Relaxed surfaces of MgPd5Te (P4/mmm)

Miller indices refer to the conventional cell with roughly a = 4.0 Å, c = 7.4 Å. A slab's termination, or an adsorbate's site, needn't be the most stable one. Unless it was free, the lattice is the bulk crystal's, which may come from another functional.

A (001) slab (4 Mg, 20 Pd and 4 Te atoms), relaxed in PBEsol:
28
Lattice="5.6435 0 0 0 5.6435 0 0 0 28.8911" pbc="T T F"
Te 2.822 0 7.382
Pd 1.35 1.472 8.88
Pd 4.294 1.472 8.88
Pd 1.35 4.171 8.88
Pd 4.294 4.171 8.88
Mg 0 0 10.757
Pd 2.822 0 10.778
Pd 0 2.822 10.839
Mg 2.822 2.822 10.757
Pd 1.423 1.398 12.726
Pd 4.22 1.398 12.726
Pd 1.423 4.245 12.726
Pd 4.22 4.245 12.726
Te 0 2.822 14.409
Te 2.822 0 14.482
Pd 1.398 1.423 16.165
Pd 4.245 1.423 16.165
Pd 1.398 4.22 16.165
Pd 4.245 4.22 16.165
Mg 0 0 18.134
Pd 2.822 0 18.052
Pd 0 2.822 18.113
Mg 2.822 2.822 18.134
Pd 1.472 1.35 20.011
Pd 4.171 1.35 20.011
Pd 1.472 4.294 20.011
Pd 4.171 4.294 20.011
Te 0 2.822 21.509

A (001) slab (2 Mg, 10 Pd and 2 Te atoms), relaxed in PBEsol with the first 7 atoms held:
14
Lattice="3.9906 0 0 0 3.9906 0 0 0 27.1642" pbc="T T F"
Mg 0 0 10.803
Pd 1.995 1.995 10.803
Pd 1.995 0 12.719
Pd 0 1.995 12.719
Te 1.995 1.995 14.446
Pd 1.995 0 16.173
Pd 0 1.995 16.173
Te 1.995 1.995 7.225
Pd 1.995 0 8.891
Pd 0 1.995 8.891
Mg 0 0 18.12
Pd 1.995 1.995 18.082
Pd 1.995 0 19.953
Pd 0 1.995 19.953

A (112) slab (5 Mg, 25 Pd and 5 Te atoms), relaxed in PBEsol:
35
Lattice="5.6435 0 0 0 9.2157 0 0 0 23.3588" pbc="T T F"
Te 0 1.26 7.05
Pd 1.441 3.483 7.23
Pd 4.202 3.483 7.23
Mg 0 5.796 7.255
Pd 2.822 5.822 7.33
Pd 1.373 8.213 7.384
Pd 4.271 8.213 7.384
Pd 1.391 1.639 9.321
Pd 4.252 1.639 9.321
Te 2.822 8.693 9.448
Pd 0 4.045 9.487
Mg 2.822 4.025 9.489
Pd 1.415 6.438 9.547
Pd 4.229 6.438 9.547
Pd 1.403 9.15 11.598
Pd 4.24 9.15 11.598
Mg 0 2.304 11.679
Pd 2.822 2.304 11.679
Te 0 6.912 11.679
Pd 1.403 4.673 11.76
Pd 4.24 4.673 11.76
Pd 1.415 7.386 13.812
Pd 4.229 7.386 13.812
Pd 0 0.562 13.871
Mg 2.822 0.582 13.87
Te 2.822 5.13 13.91
Pd 1.391 2.969 14.037
Pd 4.252 2.969 14.037
Pd 1.373 5.61 15.975
Pd 4.271 5.61 15.975
Pd 2.822 8.001 16.029
Pd 1.441 1.124 16.129
Pd 4.202 1.124 16.129
Mg 0 8.027 16.104
Te 0 3.347 16.309

A (113) slab (12 Mg, 60 Pd and 12 Te atoms), relaxed in PBEsol:
84
Lattice="11.287 0 0 2.8218 11.1687 0 0 0 25.3641" pbc="T T F"
Te 11.292 0.592 7.146
Pd 7.033 2.538 7.745
Pd 1.485 2.62 7.689
Pd 4.238 2.557 7.749
Pd 9.798 2.604 7.687
Mg 11.281 4.81 8.127
Mg 5.64 4.799 8.174
Pd 8.435 4.823 8.219
Pd 2.839 4.854 8.218
Pd 7.021 7.136 8.731
Pd 9.882 7.106 8.698
Pd 12.648 7.126 8.711
Pd 4.294 7.154 8.737
Te 11.235 9.368 8.811
Te 5.688 9.397 8.862
Pd 9.866 0.312 9.341
Pd 1.412 0.328 9.353
Pd 7.017 0.347 9.402
Pd 4.274 0.362 9.408
Mg 2.829 2.614 10.013
Pd 5.64 2.64 10.029
Mg 8.452 2.607 10.009
Pd 11.285 2.622 9.991
Pd 1.418 4.956 10.499
Pd 4.216 4.977 10.535
Pd 7.06 4.977 10.536
Pd 9.869 4.955 10.5
Te 2.818 7.205 10.83
Te 8.468 7.188 10.851
Pd 4.262 9.343 11.145
Pd 9.897 9.341 11.123
Pd 12.663 9.34 11.116
Pd 7.036 9.343 11.151
Mg 11.284 0.448 11.757
Pd 2.814 0.47 11.814
Mg 5.642 0.457 11.799
Pd 8.47 0.468 11.802
Pd 1.399 2.784 12.345
Pd 9.893 2.781 12.337
Pd 4.239 2.78 12.361
Pd 7.036 2.777 12.354
Te 5.638 4.984 12.693
Te 11.293 4.996 12.671
Pd 4.245 7.197 13.019
Pd 7.038 7.199 13.027
Pd 9.894 7.203 13.01
Pd 12.692 7.2 13.003
Pd 2.829 9.51 13.55
Mg 5.646 9.532 13.607
Pd 8.46 9.512 13.562
Mg 11.289 9.523 13.566
Pd 1.381 0.638 14.219
Pd 4.268 0.64 14.248
Pd 7.034 0.639 14.241
Pd 9.894 0.638 14.213
Te 2.825 2.775 14.534
Te 8.462 2.792 14.513
Pd 1.428 5.003 14.829
Pd 9.87 5.003 14.828
Pd 4.225 5.024 14.865
Pd 7.062 5.025 14.865
Pd 11.291 7.34 15.335
Mg 2.815 7.366 15.351
Pd 5.646 7.358 15.373
Mg 8.479 7.373 15.355
Pd 9.914 9.633 15.962
Pd 12.656 9.618 15.956
Pd 4.231 9.652 16.011
Pd 7.064 9.668 16.023
Te 11.242 0.583 16.502
Te 5.695 0.612 16.553
Pd 1.35 2.826 16.627
Pd 9.909 2.844 16.633
Pd 4.283 2.855 16.653
Pd 7.048 2.874 16.667
Pd 2.805 5.126 17.146
Pd 8.495 5.158 17.145
Mg 5.65 5.17 17.237
Mg 11.29 5.181 17.19
Pd 9.897 7.442 17.619
Pd 12.693 7.423 17.616
Pd 4.159 7.36 17.675
Pd 7.133 7.376 17.677
Te 5.639 9.388 18.218

A (100) slab (8 Mg, 40 Pd and 8 Te atoms), relaxed in PBEsol:
56
Lattice="3.9906 0 0 0 14.5711 0 0 0 30.2822" pbc="T T F"
Pd 1.995 5.573 7.27
Mg 0 7.286 7.319
Pd 1.995 8.998 7.27
Te 1.995 3.552 8.953
Te 1.995 11.019 8.953
Pd 0 1.9 9.234
Pd 0 5.304 9.192
Pd 0 9.267 9.192
Pd 0 12.671 9.234
Pd 1.995 0 9.322
Pd 1.995 7.286 9.32
Pd 1.995 5.239 11.119
Pd 1.995 9.332 11.119
Mg 0 0 11.216
Pd 1.995 1.961 11.174
Mg 0 7.286 11.162
Pd 1.995 12.61 11.174
Pd 0 5.352 13.133
Pd 1.995 7.286 13.08
Pd 0 9.219 13.133
Pd 1.995 0 13.177
Pd 0 1.918 13.188
Te 1.995 3.631 13.152
Te 1.995 10.94 13.152
Pd 0 12.653 13.188
Pd 1.995 5.383 15.119
Mg 0 7.286 15.094
Pd 1.995 9.188 15.119
Mg 0 0 15.188
Pd 1.995 1.902 15.163
Pd 1.995 12.669 15.163
Pd 0 1.933 17.149
Te 1.995 3.655 17.13
Pd 0 5.367 17.094
Pd 1.995 7.286 17.105
Pd 0 9.204 17.094
Te 1.995 10.917 17.13
Pd 0 12.638 17.149
Pd 1.995 0 17.202
Mg 0 0 19.12
Pd 1.995 5.325 19.108
Mg 0 7.286 19.067
Pd 1.995 9.246 19.108
Pd 1.995 2.046 19.163
Pd 1.995 12.525 19.163
Pd 1.995 0 20.962
Pd 0 5.385 21.049
Pd 1.995 7.286 20.96
Pd 0 9.186 21.049
Pd 0 1.981 21.09
Pd 0 12.59 21.09
Te 1.995 3.733 21.329
Te 1.995 10.838 21.329
Mg 0 0 22.963
Pd 1.995 1.713 23.012
Pd 1.995 12.858 23.012
